Relaxed structures: Fm-3m Ag(111) on Pm-3m LaPd3(111)

4 cells of Ag(111) on 1 of LaPd3(111), with [01-1] along [10-1]; the film is strained by +2.5% and +2.5% in the plane and −1.8% along its normal. The learned potential PET-MAD placed the film on the substrate, for up to three pairs of terminations. DFT then relaxed up to 6 Å on each side of the interface, with the rest of the substrate held and the rest of the film rigid, and the same atoms of each slab alone.

The interface (Ag20La5Pd15), relaxed in r2SCAN+rVV10:
40
Lattice="5.9167 0 0 -2.9584 5.124 0 0 0 34.56" pbc="T T F"
La -0.003 3.428 6.574
Pd 1.499 0.871 6.804
Pd 4.416 0.872 6.807
Pd 2.961 3.404 6.807
La 0.001 0.003 9.131
Pd -1.444 2.587 9.115
Pd 1.448 2.583 9.113
Pd 0 5.091 9.116
Pd 0 1.708 11.533
La 2.958 1.708 11.533
Pd -1.479 4.27 11.533
Pd 1.479 4.27 11.533
Pd 1.49 0.856 13.925
Pd 4.423 0.86 13.924
Pd 2.959 3.402 13.925
La 0 3.414 13.979
La 2.957 5.121 16.221
Pd 2.958 0.077 16.387
Pd 1.553 2.515 16.384
Pd 4.366 2.517 16.387
Ag 0 3.406 18.58
Ag 1.517 0.867 18.802
Ag 4.398 0.867 18.8
Ag 2.958 3.364 18.801
Ag -0.001 1.715 21.047
Ag -1.468 4.252 21.049
Ag 1.462 4.25 21.047
Ag 2.953 1.7 21.126
Ag -1.468 2.544 23.368
Ag 1.49 2.544 23.368
Ag -2.948 5.106 23.368
Ag 0.011 5.106 23.368
Ag 1.495 0.834 25.68
Ag 4.454 0.834 25.68
Ag 0.016 3.396 25.68
Ag 2.974 3.396 25.68
Ag 0.013 1.69 27.993
Ag 2.971 1.69 27.993
Ag -1.467 4.253 27.993
Ag 1.492 4.253 27.993

The strained slab of Fm-3m Ag(111) alone (Ag20), relaxed in r2SCAN+rVV10:
20
Lattice="5.9167 0 0 -2.9584 5.124 0 0 0 22.4" pbc="T T F"
Ag 1.475 0.838 6.585
Ag 4.433 0.841 6.585
Ag -0.003 3.403 6.587
Ag 2.952 3.402 6.586
Ag -0.001 1.69 8.893
Ag 2.957 1.695 8.891
Ag -1.481 4.254 8.892
Ag 1.477 4.258 8.891
Ag 1.478 2.547 11.191
Ag 4.436 2.547 11.191
Ag -0.001 5.109 11.191
Ag 2.957 5.109 11.191
Ag 1.483 0.837 13.503
Ag 4.441 0.837 13.503
Ag 0.004 3.399 13.503
Ag 2.962 3.399 13.503
Ag 0.001 1.693 15.815
Ag 2.959 1.693 15.815
Ag -1.479 4.255 15.815
Ag 1.48 4.255 15.815
